Relaxed structures from a DFT study of trisilylamine adsorbed on Si(111), with one H on each top Si atom

They can include metastable forms and reference structures, such as a clean host or a free molecule. Learned potentials proposed many of the starting structures, and made any amorphous part.

A slab (H27NSi57), relaxed in r2SCAN+rVV10 with the first 27 atoms held:
85
Lattice="11.531 0 0 -5.7655 9.9862 0 0 0 31" pbc="T T F"
H 1.922 1.11 5
H 5.766 1.11 5
H 9.609 1.11 5
H 0 4.438 5
H 3.844 4.438 5
H 7.687 4.438 5
H -1.922 7.767 5
H 1.922 7.767 5
H 5.766 7.767 5
Si 1.922 1.11 6.496
Si 5.766 1.11 6.496
Si 9.609 1.11 6.496
Si 0 4.438 6.496
Si 3.844 4.438 6.496
Si 7.687 4.438 6.496
Si -1.922 7.767 6.496
Si 1.922 7.767 6.496
Si 5.766 7.767 6.496
Si 0 0 7.28
Si 3.844 0 7.28
Si 7.687 0 7.28
Si -1.922 3.329 7.28
Si 1.922 3.329 7.28
Si 5.766 3.329 7.28
Si -3.844 6.657 7.28
Si 0 6.657 7.28
Si 3.844 6.657 7.28
Si 0.001 0 9.628
Si 3.844 0.001 9.629
Si 7.687 -0.001 9.628
Si -1.922 3.329 9.628
Si 1.923 3.329 9.631
Si 5.765 3.329 9.631
Si -3.844 6.656 9.629
Si 0.001 6.657 9.629
Si 3.844 6.656 9.631
Si 0.001 2.219 10.412
Si 3.844 2.218 10.421
Si 7.688 2.219 10.413
Si -1.92 5.548 10.414
Si 1.922 5.548 10.421
Si 5.767 5.548 10.422
Si -3.843 8.875 10.414
Si 0 8.876 10.414
Si 3.845 8.876 10.412
Si 0 2.218 12.762
Si 3.844 2.216 12.775
Si 7.69 2.218 12.762
Si -1.919 5.548 12.764
Si 1.921 5.549 12.776
Si 5.769 5.548 12.776
Si -3.843 8.874 12.764
Si 0 8.877 12.764
Si 3.845 8.877 12.762
Si 1.918 1.105 13.527
Si 5.771 1.108 13.53
Si 9.611 1.109 13.527
Si -0.001 4.434 13.53
Si 3.845 4.437 13.527
Si 7.695 4.434 13.528
Si -1.92 7.766 13.528
Si 1.923 7.773 13.528
Si 5.766 7.77 13.53
H 1.899 1.095 15.022
H 5.787 1.102 15.025
H 9.611 1.109 15.022
H -0.014 4.423 15.025
H 3.845 4.437 15.022
H 7.713 4.423 15.023
H -1.92 7.766 15.024
H 1.924 7.794 15.022
H 5.763 7.788 15.025
H 3.885 2.063 16.57
H 1.766 5.587 16.569
H 5.878 5.661 16.559
H 1.828 2.809 17.612
H 6.266 3.507 17.599
H 3.444 7.002 17.597
Si 3.309 2.792 17.728
Si 5.542 4.798 17.718
Si 2.688 5.729 17.723
N 3.846 4.439 17.757
H 3.693 2.069 18.966
H 5.983 5.493 18.954
H 1.873 5.766 18.964
